Relaxed structures: Im-3m W(110) on P-3m1 PdTe2(0001)

8 cells of W(110) on 4 of PdTe2(0001), with [3-31] along [1-100]; the film is strained by +3.2% and −2.2% in the plane and −0.3% along its normal. The learned potential PET-MAD placed the film on the substrate, for up to three pairs of terminations. DFT then relaxed up to 6 Å on each side of the interface, with the rest of the substrate held and the rest of the film rigid, and the same atoms of each slab alone.

The strained slab of Im-3m W(110) alone (W48), relaxed in r2SCAN+rVV10:
48
Lattice="0 7.0247 0 -8.1114 0 0 0 0 24" pbc="T T F"
W -5.387 0.85 6.495
W -0.318 1.728 6.495
W -3.359 2.607 6.495
W -6.401 3.485 6.495
W -1.331 4.363 6.495
W -4.373 5.241 6.495
W -7.415 6.119 6.495
W -2.346 6.997 6.495
W -3.868 0.412 8.651
W -6.91 1.29 8.651
W -1.84 2.168 8.651
W -4.882 3.046 8.651
W -7.924 3.924 8.65
W -2.854 4.802 8.651
W -5.896 5.68 8.651
W -0.827 6.559 8.651
W -5.39 0.852 10.888
W -0.32 1.73 10.888
W -3.362 2.608 10.888
W -6.404 3.486 10.888
W -1.334 4.364 10.888
W -4.376 5.242 10.888
W -7.418 6.12 10.888
W -2.348 6.998 10.888
W -3.869 0.413 13.116
W -6.911 1.291 13.116
W -1.841 2.169 13.116
W -4.883 3.047 13.116
W -7.925 3.925 13.116
W -2.855 4.803 13.116
W -5.897 5.681 13.116
W -0.827 6.56 13.116
W -5.388 0.85 15.337
W -0.319 1.728 15.337
W -3.36 2.606 15.337
W -6.402 3.484 15.337
W -1.333 4.362 15.337
W -4.374 5.241 15.337
W -7.416 6.119 15.337
W -2.346 6.997 15.337
W -3.863 0.406 17.476
W -6.905 1.284 17.476
W -1.835 2.163 17.476
W -4.877 3.041 17.476
W -7.919 3.919 17.476
W -2.849 4.797 17.476
W -5.891 5.675 17.476
W -0.821 6.553 17.476
